Relaxed crystal structures

Ba2NiTeO6 (R-3m), relaxed in PBE:
{"group": "R-3m", "cell": {"a": 5.862, "c": 28.984}, "sites": [["Ba", "6c", 0, 0, 0.1247], ["Ba", "6c", 0, 0, 0.2853], ["Ni", "6c", 0, 0, 0.4071], ["Te", "3a", 0, 0, 0], ["Te", "3b", 0, 0, 0.5], ["O", "18h", 0.1528, 0.8472, 0.4588], ["O", "18h", 0.1571, 0.8429, 0.0398]]}

La2NiOsO6 (P21/c), relaxed in PBE:
{"group": "P2_1/n", "cell": {"a": 5.486, "b": 5.961, "c": 7.782, "beta": 89.28}, "sites": [["La", "4e", 0.9768, 0.0684, 0.2502], ["Ni", "2b", 0.5, 0, 0], ["Os", "2c", 0, 0.5, 0], ["O", "4e", 0.0918, 0.4743, 0.245], ["O", "4e", 0.6971, 0.3054, 0.0448], ["O", "4e", 0.1837, 0.2055, 0.9512]]}

La2O3 (P-3m1), no spin, relaxed in PBE:
{"group": "P-3m1", "cell": {"a": 3.941, "c": 6.187}, "sites": [["La", "2d", "1/3", "2/3", 0.2474], ["O", "2d", "1/3", "2/3", 0.6453], ["O", "1a", 0, 0, 0]]}

NiHf(BO3)2 (R-3), relaxed in PBE:
{"group": "R-3", "cell": {"a": 4.764, "c": 15.116}, "sites": [["Ni", "3a", 0, 0, 0], ["Hf", "3b", 0, 0, 0.5], ["B", "6c", 0, 0, 0.2524], ["O", "18f", 0.2892, 0.9968, 0.2503]]}

NiZr(BO3)2 (R-3), relaxed in PBE:
{"group": "R-3", "cell": {"a": 4.77, "c": 15.179}, "sites": [["Ni", "3a", 0, 0, 0], ["Zr", "3b", 0, 0, 0.5], ["B", "6c", 0, 0, 0.253], ["O", "18f", 0.2897, 0.9983, 0.2508]]}

NiHfTaO6 (P42nm), relaxed in PBE:
{"group": "P4_2nm", "cell": {"a": 4.77, "c": 9.168}, "sites": [["Ni", "2a", 0, 0, 0], ["Hf", "2a", 0, 0, 0.3301], ["Ta", "2a", 0, 0, 0.6637], ["O", "4c", 0.3044, 0.3044, 0.0091], ["O", "4c", 0.3139, 0.3139, 0.3382], ["O", "4c", 0.302, 0.302, 0.6597]]}

NiTi(BO3)2 (R-3), relaxed in PBE:
{"group": "R-3", "cell": {"a": 4.663, "c": 14.569}, "sites": [["Ni", "3a", 0, 0, 0], ["Ti", "3b", 0, 0, 0.5], ["B", "6c", 0, 0, 0.2483], ["O", "18f", 0.2895, 0.9853, 0.2476]]}

NiZrO3 (P21/c), no spin, relaxed in PBE:
{"group": "P2_1/c", "cell": {"a": 7.679, "b": 5.563, "c": 5.303, "beta": 95.56}, "sites": [["Zr", "4e", 0.1793, 0.048, 0.1926], ["Ni", "4e", 0.4629, 0.7605, 0.7267], ["O", "4e", 0.0417, 0.3303, 0.3447], ["O", "4e", 0.2904, 0.7521, 0.4514], ["O", "4e", 0.3625, 0.2433, 0.4991]]}

NiScTaO5 (Cmc21), relaxed in PBE:
{"group": "Cmc2_1", "cell": {"a": 3.96, "b": 10.058, "c": 10.213}, "sites": [["Ni", "4a", 0, 0.1896, 0.25], ["Sc", "4a", 0, 0.1424, 0.574], ["Ta", "4a", 0, 0.1343, 0.9364], ["O", "4a", 0, 0.7648, 0.2626], ["O", "4a", 0, 0.0526, 0.1128], ["O", "4a", 0, 0.0445, 0.3839], ["O", "4a", 0, 0.3014, 0.0627], ["O", "4a", 0, 0.3251, 0.4323]]}
